Relaxed point defects in In3GeCdN5 (C2221)

Each is one defect in a periodic cell, named by the atoms that it adds and removes. Nearby atoms may have rearranged, and its site needn't be the most stable one. Unless it was free, the lattice is the bulk crystal's, which may come from another functional.

Ge in place of one N atom (Cd8Ge9In24N39, charge +2, atomic moments summing to 0.7 μB), relaxed in r2SCAN:
80
Lattice="-9.951 0 0 -4.9755 0 9.9311 -2.4878 11.789 -4.9656" pbc="T T T"
In -5.039 10.495 -3.755
In -9.946 10.561 -3.697
N -3.778 11.706 -2.454
N -8.635 11.782 -2.465
N -8.898 7.16 -2.369
N -6.073 9.263 -2.357
N -3.873 7.114 -2.319
N -11.039 9.325 -2.338
In -7.425 6.007 -1.356
Cd -4.909 3.658 -1.302
In -2.46 5.905 -1.253
Ge -9.949 8.235 -1.255
Ge -4.95 8.229 -1.256
Cd -9.961 3.646 -1.235
In -12.438 10.494 -1.229
In -7.428 10.458 -1.226
N -11.02 7.128 -0.186
N -6.033 7.138 -0.193
N -8.856 9.292 -0.14
N -3.889 9.3 -0.141
N -8.751 0.015 0.026
N -3.8 0 0.001
N -8.501 4.821 0.042
N -6.277 11.764 0.023
N -6.303 2.521 0.074
N -1.479 2.505 0.051
N -3.546 4.705 0.167
N -11.268 11.635 0.159
Ge -7.309 3.788 1.009
In -10.257 1.094 1.074
Ge -2.512 3.565 1.223
In -9.925 5.935 1.208
In -4.9 5.992 1.208
Cd -12.415 8.211 1.225
Cd -7.443 8.173 1.233
In -14.916 10.543 1.245
In -4.97 1.296 1.252
In -9.92 10.439 1.335
N -3.562 2.489 2.345
N -11.347 4.682 2.272
N -6.311 4.761 2.253
Ge -8.567 2.473 2.482
N -13.663 11.783 2.504
N -8.655 11.764 2.51
N -8.867 7.11 2.648
N -6.055 9.3 2.625
N -13.823 7.156 2.663
N -11.053 9.253 2.681
In -2.535 1.204 3.738
Cd -4.983 3.603 3.707
In -12.468 5.916 3.729
In -7.431 5.917 3.683
Ge -14.924 8.236 3.737
Ge -9.942 8.185 3.743
In -12.455 10.5 3.72
In -7.457 10.467 3.728
Cd -10.228 3.794 3.953
In -7.31 0.944 4.06
N -11.009 7.067 4.798
N -6.047 7.112 4.782
N -13.859 9.329 4.835
N -8.861 9.281 4.834
N -8.503 4.636 5.07
N -13.516 4.67 5.136
N -11.426 2.433 5.158
N -6.286 2.463 5.159
In -9.979 1.244 6.215
Ge -7.433 3.534 6.194
Ge -12.471 3.57 6.245
In -14.932 5.9 6.191
In -9.909 5.914 6.215
Cd -12.444 8.187 6.156
Cd -7.434 8.194 6.208
In -4.915 1.25 6.288
N -11.341 4.688 7.245
N -6.406 4.689 7.244
N -8.561 2.478 7.253
N -13.529 2.508 7.373
In -7.532 1.197 8.624
In -12.426 1.237 8.702

Ge in place of one N atom (Cd8Ge9In24N39, charge +4, atomic moments summing to 0.6 μB), loosely relaxed in r2SCAN:
80
Lattice="-9.951 0 0 -4.9755 0 9.9311 -2.4878 11.789 -4.9656" pbc="T T T"
Ge -12.325 10.379 -3.823
In -5.242 10.579 -3.743
In -9.622 10.434 -3.598
N -13.408 11.567 -2.737
N -11.143 9.365 -2.373
N -8.907 7.128 -2.329
N -3.939 7.053 -2.263
N -6.091 9.302 -2.314
Cd -9.943 3.68 -1.283
In -7.471 5.895 -1.251
Cd -4.982 3.641 -1.243
In -2.498 5.834 -1.193
Ge -9.975 8.179 -1.228
Ge -4.981 8.215 -1.232
In -7.452 10.504 -1.17
In -12.432 10.507 -0.981
N -11.062 7.12 -0.164
N -6.068 7.123 -0.178
N -8.925 9.319 -0.169
N -3.913 9.283 -0.096
N -6.4 2.498 0.121
N -1.417 2.537 0.094
N -8.547 4.708 0.178
N -3.59 4.663 0.207
In -4.988 1.351 1.23
In -9.907 1.502 1.154
Ge -7.45 3.608 1.222
In -4.975 5.93 1.24
Cd -7.48 8.159 1.193
In -14.913 10.581 1.248
In -9.967 10.569 1.24
Ge -2.48 3.594 1.254
In -9.942 5.927 1.253
Cd -12.422 8.166 1.292
N -3.52 2.449 2.334
N -8.519 2.501 2.336
N -11.345 4.697 2.305
N -6.356 4.672 2.289
N -6.125 0.044 2.528
N -6.039 9.298 2.601
N -13.846 7.129 2.665
N -8.839 7.151 2.674
N -10.983 9.33 2.672
In -7.504 10.486 3.443
In -7.468 1.26 3.743
In -2.501 1.263 3.748
Cd -9.945 3.635 3.719
Cd -4.952 3.617 3.7
In -7.452 5.849 3.684
In -12.419 5.908 3.712
Ge -14.927 8.212 3.725
Ge -9.931 8.209 3.744
In -12.446 10.533 3.674
N -10.995 7.127 4.816
N -6.029 7.077 4.764
N -13.807 9.295 4.799
N -8.795 9.414 4.935
N -3.744 0.009 4.963
N -8.748 0.062 5.02
N -11.332 2.485 5.078
N -6.38 2.522 5.076
N -13.492 4.683 5.099
N -8.536 4.691 5.122
In -4.971 1.347 6.152
In -9.955 1.352 6.249
Ge -12.432 3.582 6.172
Ge -7.461 3.588 6.195
In -9.971 5.845 6.211
In -14.893 5.854 6.185
Cd -7.468 7.728 6.23
Cd -12.415 8.117 6.218
N -13.549 2.532 7.263
N -8.546 2.531 7.316
N -11.383 4.672 7.271
N -6.402 4.717 7.255
N -6.188 0.066 7.397
N -11.175 0.033 7.453
In -12.446 1.327 8.629
In -7.479 1.277 8.672
N -8.811 0.062 9.888

Ge in place of one Cd atom (Cd7Ge9In24N40, charge +2), relaxed in r2SCAN:
80
Lattice="-9.951 0 0 -4.9755 0 9.9311 -2.4878 11.789 -4.9656" pbc="T T T"
In -9.979 10.591 -3.749
In -4.948 10.592 -3.708
N -3.689 7.257 -2.514
N -11.242 9.173 -2.542
N -8.683 11.763 -2.501
N -6.032 9.31 -2.374
N -8.902 7.105 -2.34
In -7.46 5.892 -1.267
In -2.466 5.863 -1.251
Ge -10.006 8.172 -1.289
Ge -4.911 8.27 -1.295
In -7.464 10.5 -1.266
Cd -9.932 3.6 -1.236
Cd -4.971 3.593 -1.247
In -12.456 10.529 -1.249
N -5.958 7.098 -0.284
N -11.068 7.127 -0.168
N -8.936 9.297 -0.232
N -13.801 9.29 -0.133
N -8.76 0.032 -0.01
N -11.227 11.756 -0.02
N -6.269 11.765 -0.007
N -6.369 2.493 0.142
N -1.408 2.503 0.129
N -8.522 4.707 0.173
N -3.571 4.706 0.159
In -9.95 1.318 1.24
In -4.974 1.273 1.237
Ge -7.452 3.582 1.243
Ge -2.493 3.581 1.231
In -9.949 5.907 1.237
In -4.974 5.917 1.237
Cd -7.453 8.179 1.152
In -9.946 10.538 1.238
In -14.923 10.554 1.238
Cd -12.447 8.179 1.322
N -8.538 2.503 2.344
N -3.579 2.493 2.33
N -11.376 4.707 2.3
N -6.376 4.708 2.315
N -11.14 0.029 2.485
N -13.625 11.766 2.483
N -8.667 11.758 2.496
N -8.831 7.127 2.641
N -6.096 9.289 2.606
N -10.961 9.296 2.704
N -13.942 7.099 2.759
In -7.459 1.232 3.716
In -2.502 1.242 3.724
Cd -9.967 3.599 3.71
Cd -4.974 3.593 3.719
In -12.44 5.89 3.741
In -7.482 5.864 3.726
In -12.432 10.496 3.741
In -7.44 10.528 3.724
Ge -9.892 8.171 3.764
Ge -14.988 8.27 3.771
N -10.999 7.104 4.812
N -13.867 9.31 4.849
N -6.26 7.256 4.989
N -8.66 9.177 5.016
N -11.216 11.766 4.972
N -11.357 2.486 5.1
N -6.366 2.462 5.103
N -8.532 4.65 5.133
N -13.527 4.69 5.143
In -9.953 1.262 6.19
In -4.969 1.263 6.213
Ge -7.462 3.532 6.201
Ge -12.437 3.567 6.203
In -14.948 5.864 6.215
In -9.927 5.866 6.188
Cd -12.437 8.184 6.203
Ge -7.463 8.201 6.201
N -13.517 2.486 7.306
N -8.556 2.462 7.3
N -6.393 4.649 7.272
N -11.347 4.691 7.263
In -12.42 1.241 8.681
In -7.463 1.233 8.688

Ge in place of one In atom (Cd8Ge9In23N40, charge +1), loosely relaxed in r2SCAN:
80
Lattice="-9.951 0 0 -4.9755 0 9.9311 -2.4878 11.789 -4.9656" pbc="T T T"
In -9.983 10.587 -3.719
In -4.946 10.584 -3.739
N -11.039 9.307 -2.354
N -6.025 9.334 -2.353
N -8.867 7.122 -2.318
N -3.896 7.096 -2.307
In -12.412 10.522 -1.251
In -7.459 10.515 -1.257
Cd -9.951 3.592 -1.247
Cd -4.974 3.595 -1.242
In -7.459 5.896 -1.244
In -2.478 5.878 -1.239
Ge -9.947 8.226 -1.247
Ge -4.962 8.221 -1.244
N -11.031 7.122 -0.179
N -6.029 7.101 -0.163
N -3.882 9.339 -0.166
N -8.855 9.311 -0.15
N -3.762 0.017 0.005
N -8.914 0.133 0.113
N -6.398 2.465 0.126
N -3.504 4.604 0.178
N -8.564 4.679 0.157
N -1.244 2.347 0.258
In -4.976 1.29 1.24
Ge -7.518 3.527 1.192
In -4.97 5.834 1.24
In -9.949 5.924 1.239
Cd -12.451 8.197 1.235
Cd -7.448 8.196 1.243
In -14.922 10.571 1.239
In -9.946 10.553 1.24
Ge -9.953 1.262 1.251
Ge -2.426 3.524 1.282
N -8.699 2.354 2.218
N -3.549 2.465 2.348
N -6.44 4.605 2.299
N -11.334 4.677 2.319
N -10.994 0.118 2.371
N -6.187 0.013 2.471
N -13.867 7.104 2.645
N -11.04 9.311 2.627
N -6.065 9.342 2.642
N -8.867 7.122 2.659
In -7.506 1.209 3.707
In -2.438 1.242 3.715
Cd -9.949 3.59 3.723
Cd -4.971 3.596 3.718
In -12.439 5.892 3.722
In -7.468 5.876 3.718
Ge -14.937 8.224 3.723
Ge -9.951 8.226 3.727
In -12.436 10.515 3.735
In -7.482 10.525 3.733
N -11.032 7.119 4.794
N -6.052 7.097 4.783
N -13.873 9.336 4.831
N -8.858 9.308 4.831
N -3.742 0.009 4.925
N -8.763 0.001 4.984
N -11.333 2.478 5.121
N -6.407 2.473 5.063
N -13.512 4.668 5.131
N -8.545 4.654 5.133
In -9.945 1.277 6.244
In -4.973 1.282 6.154
Ge -12.437 3.56 6.205
Ge -7.462 3.55 6.204
In -14.919 5.894 6.205
In -9.957 5.892 6.202
Cd -12.436 8.212 6.204
Cd -7.461 8.165 6.204
N -13.541 2.477 7.29
N -8.518 2.472 7.341
N -11.363 4.668 7.279
N -6.379 4.656 7.274
N -6.152 0.007 7.424
N -11.175 0.011 7.483
In -12.485 1.239 8.693
In -7.419 1.211 8.699

In in place of one N atom (Cd8Ge8In25N39, charge +2), loosely relaxed in r2SCAN:
80
Lattice="-9.951 0 0 -4.9755 0 9.9311 -2.4878 11.789 -4.9656" pbc="T T T"
In -4.94 10.581 -3.774
In -9.683 10.206 -3.471
N -5.992 9.329 -2.371
N -8.547 11.728 -2.389
N -8.851 7.07 -2.297
N -3.884 7.127 -2.319
N -11.041 9.124 -2.236
Cd -9.965 3.597 -1.278
Cd -5.013 3.56 -1.306
In -2.495 5.889 -1.271
Ge -4.95 8.226 -1.252
In -12.4 10.487 -1.274
In -7.45 5.854 -1.238
In -7.393 10.411 -1.162
Ge -9.936 8.085 -1.15
N -6.094 7.167 -0.201
N -3.86 9.315 -0.166
N -11.027 6.988 -0.107
N -8.866 9.247 -0.119
N -1.627 2.666 0.012
N -11.248 11.76 -0.015
N -6.395 2.388 0.083
N -3.757 4.798 0.104
N -6.246 11.74 0.06
N -8.544 4.612 0.159
In -8.979 0.291 0.904
Ge -2.77 3.682 1.138
In -4.996 1.198 1.22
Ge -7.446 3.506 1.176
Cd -12.435 8.154 1.221
In -9.98 10.508 1.214
In -9.931 5.818 1.276
In -5.092 5.975 1.253
Cd -7.471 8.184 1.274
In -14.875 10.515 1.256
In -10.622 2.24 1.799
N -8.527 2.272 2.19
N -11.012 0.11 2.345
N -3.622 2.462 2.31
N -11.381 4.51 2.273
N -6.424 4.615 2.285
N -8.71 11.784 2.417
N -13.613 11.759 2.489
N -13.85 7.086 2.637
N -11.035 9.264 2.611
N -8.863 7.067 2.652
N -6.019 9.295 2.653
In -7.49 10.51 3.593
In -7.423 1.144 3.749
Cd -4.999 3.602 3.718
In -12.427 5.874 3.696
In -7.433 5.884 3.715
Ge -14.893 8.186 3.747
Ge -9.93 8.201 3.7
In -12.414 10.468 3.726
In -2.599 1.183 3.77
Cd -9.918 3.689 4.013
N -10.99 7.067 4.76
N -6.033 7.09 4.787
N -13.752 9.211 4.839
N -8.827 9.311 4.788
N -11.229 11.767 4.943
N -11.381 2.436 5.087
N -6.397 2.478 5.074
N -13.522 4.684 5.089
N -8.484 4.725 5.178
In -9.942 1.238 6.191
In -5.005 1.272 6.182
Ge -12.456 3.592 6.159
Ge -7.442 3.552 6.216
In -14.915 5.889 6.205
In -9.936 5.927 6.239
Cd -12.337 8.098 6.242
Cd -7.445 8.176 6.182
N -13.565 2.526 7.226
N -11.367 4.669 7.234
N -8.563 2.473 7.273
N -6.386 4.678 7.262
In -12.453 1.264 8.515
In -7.488 1.201 8.651

In in place of one N atom (Cd8Ge8In25N39, charge +4), loosely relaxed in r2SCAN:
80
Lattice="-9.951 0 0 -4.9755 0 9.9311 -2.4878 11.789 -4.9656" pbc="T T T"
In -9.964 10.521 -3.766
In -4.963 10.558 -3.753
N -8.577 11.688 -2.547
N -13.64 11.775 -2.454
N -8.903 7.186 -2.377
N -5.998 9.234 -2.405
N -3.88 7.045 -2.337
N -11.052 9.345 -2.348
In -7.457 6.015 -1.396
Cd -10.004 3.593 -1.276
Cd -4.904 3.635 -1.337
Ge -4.949 8.166 -1.271
Ge -9.97 8.254 -1.266
In -7.348 10.378 -1.277
In -2.462 5.878 -1.25
In -12.496 10.443 -1.23
N -11.028 7.127 -0.204
N -6.069 7.095 -0.192
N -8.889 9.363 -0.17
N -3.923 9.252 -0.142
N -3.774 0.01 -0.004
N -8.746 0.057 0.046
N -6.336 2.459 0.047
N -8.563 4.772 0.035
N -6.289 11.744 -0.016
N -1.377 2.501 0.165
N -3.585 4.663 0.15
N -11.326 11.595 0.165
Ge -7.229 3.837 0.791
In -4.948 1.28 1.241
Ge -2.504 3.575 1.222
In -9.952 5.963 1.217
In -4.924 5.955 1.204
Cd -12.444 8.186 1.221
Cd -7.447 8.241 1.203
In -14.923 10.532 1.235
In -9.989 1.259 1.281
In -9.945 10.41 1.407
N -11.422 4.774 2.244
N -3.553 2.481 2.338
N -6.456 4.629 2.304
N -13.663 11.772 2.482
N -13.897 7.141 2.64
N -8.882 7.165 2.609
N -6.088 9.338 2.629
N -11.104 9.23 2.691
In -7.911 3.092 3.296
In -2.523 1.168 3.726
Cd -4.846 3.595 3.741
In -12.499 5.991 3.724
In -7.465 6.08 3.707
Ge -14.95 8.263 3.712
In -12.455 10.526 3.731
In -7.461 10.535 3.748
Ge -9.954 8.212 3.752
Cd -10.472 3.772 3.874
In -7.24 0.483 4.033
N -10.997 7.061 4.792
N -6.049 7.151 4.8
N -13.846 9.308 4.802
N -8.855 9.305 4.817
N -6.468 2.421 4.956
N -8.507 4.569 4.97
N -13.505 4.703 5.149
N -11.442 2.398 5.183
Cd -12.425 8.21 6.138
In -9.964 1.243 6.236
In -4.958 1.231 6.199
Ge -7.461 3.524 6.214
Ge -12.491 3.557 6.244
In -14.943 5.925 6.19
In -9.933 5.871 6.184
Cd -7.474 8.211 6.227
N -6.406 4.667 7.21
N -8.528 2.448 7.282
N -13.589 2.482 7.313
N -11.36 4.66 7.255
N -6.181 0.005 7.444
In -12.474 1.192 8.637
In -7.447 1.217 8.707

In in place of one N atom (Cd8Ge8In25N39, charge -2), loosely relaxed in r2SCAN:
80
Lattice="-9.951 0 0 -4.9755 0 9.9311 -2.4878 11.789 -4.9656" pbc="T T T"
N -6.279 11.771 -4.959
In -4.968 10.582 -3.716
In -9.8 10.315 -3.6
N -8.592 11.743 -2.439
N -8.875 7.078 -2.281
N -3.874 7.118 -2.298
N -6.054 9.293 -2.339
N -11.039 9.199 -2.24
Cd -4.904 3.654 -1.267
In -7.469 5.832 -1.251
In -12.464 10.525 -1.294
Cd -9.931 3.487 -1.186
In -2.471 5.88 -1.236
Ge -9.949 8.143 -1.169
Ge -4.966 8.219 -1.242
In -7.425 10.476 -1.173
N -6.071 7.094 -0.225
N -11.02 7.041 -0.115
N -8.867 9.265 -0.114
N -3.89 9.3 -0.146
N -11.214 11.787 -0.099
In -8.849 0.067 -0.024
N -6.306 11.758 0.115
N -6.275 2.595 0.154
N -1.582 2.605 0.154
N -8.539 4.655 0.18
N -3.62 4.781 0.193
In -4.993 1.261 1.239
In -5.038 5.942 1.244
Cd -7.497 8.083 1.191
Cd -12.464 8.167 1.215
In -10.026 10.537 1.19
Ge -7.448 3.578 1.257
Ge -2.623 3.637 1.271
In -9.963 5.819 1.268
In -14.897 10.554 1.279
In -10.242 1.545 1.515
N -11.404 4.655 2.333
N -6.406 4.72 2.328
N -13.465 11.772 2.343
N -3.653 2.513 2.385
N -8.53 2.595 2.449
N -6.034 9.164 2.535
N -8.741 11.716 2.461
N -1.382 0.041 2.641
N -13.857 7.09 2.63
N -11.068 9.257 2.601
N -8.905 7.072 2.665
In -7.655 10.164 3.534
In -7.421 1.222 3.682
In -12.484 5.885 3.701
Ge -10.048 8.137 3.714
Ge -14.902 8.175 3.725
In -12.438 10.497 3.719
In -2.632 1.267 3.84
Cd -5.04 3.621 3.757
Cd -9.95 3.692 3.797
In -7.47 5.899 3.752
N -11.057 7.011 4.79
N -6.048 7.108 4.809
N -13.729 9.167 4.811
N -9 9.176 4.85
N -11.352 2.52 5.09
N -6.372 2.457 5.139
N -13.547 4.724 5.111
N -8.503 4.702 5.195
In -9.863 1.31 6.097
Ge -12.438 3.639 6.145
Ge -7.432 3.561 6.232
In -14.942 5.893 6.234
In -9.921 5.917 6.233
Cd -7.452 8.224 6.207
In -4.993 1.258 6.306
Cd -12.378 8.106 6.252
N -13.505 2.582 7.218
N -8.526 2.476 7.312
N -6.357 4.649 7.317
N -11.345 4.691 7.25
In -12.185 1.407 8.47
In -7.454 1.197 8.721

In in place of one N atom (Cd8Ge8In25N39, charge -4), relaxed in r2SCAN:
80
Lattice="-9.951 0 0 -4.9755 0 9.9311 -2.4878 11.789 -4.9656" pbc="T T T"
In -5.066 10.474 -3.782
In -9.964 10.625 -3.699
N -3.85 11.646 -2.509
N -8.514 11.662 -2.482
N -8.903 7.162 -2.376
N -6.068 9.207 -2.37
N -3.834 7.151 -2.287
N -11.037 9.319 -2.345
Cd -4.909 3.639 -1.361
In -7.426 6.016 -1.337
Ge -9.947 8.237 -1.256
In -12.436 10.553 -1.273
In -2.433 5.9 -1.248
Ge -4.922 8.25 -1.248
In -7.371 10.431 -1.204
Cd -9.934 3.61 -1.127
N -10.978 7.108 -0.171
N -6.006 7.154 -0.208
N -13.812 9.325 -0.142
N -8.835 9.264 -0.139
N -6.223 2.535 0.014
N -1.561 2.491 0.027
N -6.246 11.783 0.021
N -3.58 4.71 0.1
N -8.435 4.833 0.062
N -11.25 11.592 0.167
In -10.193 1.105 1.075
Ge -7.28 3.716 1.085
In -4.987 1.268 1.236
Ge -2.55 3.585 1.198
In -4.859 6.016 1.19
Cd -7.452 8.109 1.232
Cd -12.387 8.204 1.201
In -14.896 10.57 1.245
In -9.923 5.828 1.252
In -9.911 10.433 1.317
N -11.521 4.796 2.239
N -6.223 4.821 2.225
N -3.59 2.492 2.327
N -8.663 11.745 2.493
In -8.706 2.505 2.589
N -6.06 9.27 2.562
N -8.873 7.081 2.652
N -13.809 7.214 2.654
N -11.044 9.241 2.676
In -2.491 1.23 3.693
Cd -5.022 3.577 3.7
In -7.454 5.817 3.677
In -12.522 5.927 3.744
Ge -14.939 8.249 3.716
Ge -9.95 8.158 3.733
In -7.472 10.423 3.685
In -12.47 10.503 3.69
In -7.261 0.956 3.984
Cd -10.275 3.889 4.01
N -6.055 7.105 4.747
N -11.031 7.069 4.804
N -8.873 9.243 4.821
N -13.88 9.34 4.822
N -16.238 11.699 4.878
N -11.271 11.762 4.932
N -11.499 2.459 5.196
N -6.243 2.473 5.229
N -13.559 4.675 5.154
N -8.451 4.796 5.264
In -9.955 1.278 6.121
Cd -12.479 8.206 6.145
Ge -7.406 3.573 6.221
In -14.965 5.904 6.197
Cd -7.421 8.186 6.186
In -4.895 1.248 6.312
Ge -12.512 3.583 6.278
In -9.914 5.965 6.261
N -8.544 2.468 7.217
N -11.367 4.723 7.24
N -6.333 4.661 7.324
N -11.146 0.025 7.437
N -13.534 2.511 7.427
In -7.543 1.188 8.61
In -12.415 1.224 8.743

In in place of one N atom (Cd8Ge8In25N39, charge +3, atomic moments summing to 0.6 μB), loosely relaxed in r2SCAN:
80
Lattice="-9.951 0 0 -4.9755 0 9.9311 -2.4878 11.789 -4.9656" pbc="T T T"
In -4.934 10.584 -3.766
In -9.677 10.189 -3.504
N -5.993 9.333 -2.371
N -8.592 11.72 -2.432
N -8.857 7.092 -2.311
N -3.872 7.137 -2.296
N -11.052 9.161 -2.26
Cd -9.975 3.588 -1.256
Cd -4.979 3.59 -1.321
In -2.482 5.887 -1.263
In -12.411 10.494 -1.262
In -7.465 5.861 -1.244
Ge -9.94 8.112 -1.163
Ge -4.953 8.233 -1.243
In -7.412 10.418 -1.187
N -6.092 7.155 -0.207
N -3.868 9.323 -0.16
N -11.021 7.009 -0.118
N -8.867 9.261 -0.125
N -6.261 11.739 0.038
N -11.24 11.763 -0.017
N -6.341 2.424 0.063
N -1.572 2.617 0.073
N -3.722 4.784 0.116
N -8.544 4.612 0.159
In -9.045 0.32 0.854
Ge -2.753 3.644 1.139
In -4.997 1.197 1.213
Ge -7.431 3.5 1.153
In -5.09 5.952 1.24
Cd -12.438 8.159 1.217
In -14.89 10.522 1.25
In -9.977 10.513 1.222
In -9.929 5.828 1.265
Cd -7.477 8.168 1.253
In -10.559 2.317 1.908
N -8.471 2.181 2.089
N -10.959 0.122 2.316
N -3.629 2.452 2.32
N -11.377 4.516 2.285
N -6.428 4.603 2.283
N -8.688 11.774 2.446
N -13.608 11.753 2.475
N -13.861 7.085 2.619
N -11.033 9.257 2.607
N -6.027 9.289 2.638
N -8.864 7.063 2.651
In -7.529 10.422 3.591
In -7.433 1.157 3.739
Cd -5.005 3.597 3.718
In -12.467 5.884 3.699
In -7.436 5.873 3.709
Ge -14.903 8.181 3.729
Ge -9.947 8.181 3.699
In -12.404 10.468 3.716
In -2.602 1.176 3.757
Cd -10.058 3.846 4.132
N -11.001 7.043 4.759
N -6.036 7.089 4.78
N -13.758 9.212 4.811
N -8.857 9.276 4.808
N -11.228 11.761 4.947
N -11.401 2.418 5.104
N -6.396 2.468 5.076
N -13.534 4.673 5.099
N -8.477 4.736 5.2
In -9.924 1.242 6.188
In -5.004 1.263 6.187
Ge -7.437 3.543 6.221
Ge -12.478 3.583 6.179
In -14.924 5.891 6.208
Cd -12.333 8.105 6.231
Cd -7.449 8.16 6.181
In -9.933 5.957 6.274
N -11.373 4.669 7.233
N -13.569 2.504 7.257
N -8.543 2.46 7.285
N -6.38 4.668 7.27
In -12.362 1.307 8.507
In -7.468 1.201 8.68

In in place of one N atom (Cd8Ge8In25N39, charge -1, atomic moments summing to 0.7 μB), loosely relaxed in r2SCAN:
80
Lattice="-9.951 0 0 -4.9755 0 9.9311 -2.4878 11.789 -4.9656" pbc="T T T"
N -6.273 11.774 -4.96
In -4.981 10.566 -3.722
In -9.79 10.317 -3.519
N -8.57 11.751 -2.418
N -8.873 7.076 -2.282
N -3.884 7.112 -2.293
N -6.055 9.29 -2.334
N -11.048 9.178 -2.226
Cd -4.892 3.665 -1.278
In -7.461 5.836 -1.251
In -12.463 10.506 -1.283
Cd -9.936 3.528 -1.219
In -2.47 5.886 -1.238
Ge -9.946 8.128 -1.158
Ge -4.97 8.214 -1.235
In -7.412 10.469 -1.156
N -6.068 7.092 -0.205
N -11.023 7.036 -0.104
N -8.867 9.264 -0.112
N -3.902 9.307 -0.137
N -11.234 11.788 -0.095
In -8.814 0.066 -0.025
N -1.526 2.564 0.14
N -6.287 11.765 0.105
N -6.256 2.603 0.152
N -8.537 4.648 0.172
N -3.593 4.756 0.193
In -4.988 1.259 1.237
Ge -7.436 3.582 1.241
In -5.023 5.921 1.245
Cd -7.486 8.098 1.205
Cd -12.469 8.167 1.218
In -10.041 10.53 1.179
Ge -2.592 3.613 1.26
In -9.953 5.818 1.268
In -14.9 10.564 1.29
In -10.238 1.571 1.56
N -11.384 4.632 2.33
N -6.407 4.709 2.331
N -8.515 2.549 2.41
N -3.626 2.495 2.37
N -8.756 11.727 2.432
N -1.342 0.027 2.597
N -13.87 7.103 2.636
N -6.052 9.215 2.575
N -11.079 9.267 2.607
N -8.906 7.078 2.664
In -7.721 10.185 3.532
In -7.415 1.206 3.7
Cd -5.027 3.607 3.744
In -12.487 5.877 3.682
In -7.468 5.904 3.749
Ge -10.061 8.132 3.71
Ge -14.918 8.19 3.735
In -12.446 10.507 3.727
In -2.613 1.252 3.824
Cd -9.935 3.682 3.799
N -11.079 7.013 4.784
N -6.056 7.115 4.814
N -13.771 9.215 4.828
N -9.013 9.162 4.856
N -11.35 2.511 5.083
N -6.372 2.458 5.13
N -13.549 4.721 5.096
N -8.509 4.697 5.181
In -9.879 1.303 6.113
Ge -12.44 3.641 6.131
Ge -7.435 3.561 6.223
In -14.937 5.896 6.224
In -9.929 5.92 6.223
Cd -12.391 8.116 6.244
Cd -7.462 8.215 6.213
In -4.989 1.259 6.29
N -13.514 2.59 7.207
N -11.347 4.684 7.245
N -8.526 2.474 7.306
N -6.367 4.66 7.301
N -11.015 0.008 7.352
In -12.203 1.465 8.484
In -7.462 1.191 8.703

In in place of one N atom (Cd8Ge8In25N39, charge -3, atomic moments summing to 0.7 μB), relaxed in r2SCAN:
80
Lattice="-9.951 0 0 -4.9755 0 9.9311 -2.4878 11.789 -4.9656" pbc="T T T"
In -5.065 10.474 -3.782
In -9.952 10.617 -3.692
N -3.846 11.646 -2.491
N -8.503 11.659 -2.48
N -8.902 7.159 -2.376
N -6.062 9.204 -2.377
N -3.842 7.123 -2.31
N -11.034 9.325 -2.342
Cd -4.909 3.641 -1.353
In -2.435 5.896 -1.255
In -7.419 6.014 -1.345
Ge -9.945 8.238 -1.258
Ge -4.923 8.234 -1.262
In -12.436 10.539 -1.258
Cd -9.943 3.63 -1.166
In -7.365 10.413 -1.205
N -10.987 7.112 -0.183
N -6.013 7.157 -0.208
N -8.837 9.263 -0.136
N -3.867 9.308 -0.148
N -6.232 2.539 0.028
N -1.551 2.52 0.023
N -6.253 11.768 0.028
N -3.579 4.718 0.109
N -8.443 4.827 0.053
N -11.25 11.58 0.183
In -10.26 1.138 1.108
Ge -7.277 3.734 1.081
In -4.982 1.274 1.24
Ge -2.55 3.599 1.201
In -9.918 5.859 1.229
In -4.867 6.024 1.19
Cd -7.442 8.133 1.243
Cd -12.385 8.208 1.203
In -14.897 10.556 1.246
In -9.899 10.427 1.337
N -11.501 4.807 2.237
N -6.229 4.823 2.233
N -3.578 2.494 2.329
N -8.656 11.753 2.51
In -8.662 2.475 2.613
N -8.869 7.084 2.65
N -6.069 9.3 2.597
N -13.82 7.224 2.653
N -11.045 9.239 2.684
In -2.512 1.213 3.707
Cd -5.015 3.577 3.7
In -7.433 5.855 3.676
In -12.524 5.951 3.742
Ge -9.941 8.163 3.737
Ge -14.941 8.259 3.725
In -12.465 10.506 3.698
In -7.459 10.469 3.731
In -7.243 0.903 4.002
Cd -10.344 3.87 3.958
N -11.019 7.067 4.802
N -6.052 7.113 4.763
N -13.877 9.344 4.828
N -8.863 9.253 4.823
N -11.265 11.774 4.936
N -16.243 11.773 4.956
N -13.546 4.673 5.144
N -8.49 4.7 5.149
N -11.487 2.441 5.192
N -6.243 2.452 5.209
In -9.96 1.256 6.143
Cd -12.47 8.197 6.144
Ge -7.416 3.544 6.188
In -14.953 5.901 6.194
In -9.898 5.928 6.226
Cd -7.423 8.196 6.197
In -4.893 1.242 6.313
Ge -12.501 3.581 6.269
N -8.553 2.469 7.215
N -11.356 4.716 7.233
N -6.37 4.668 7.276
N -11.16 0.017 7.449
N -13.529 2.514 7.417
In -7.541 1.199 8.61
In -12.416 1.235 8.743
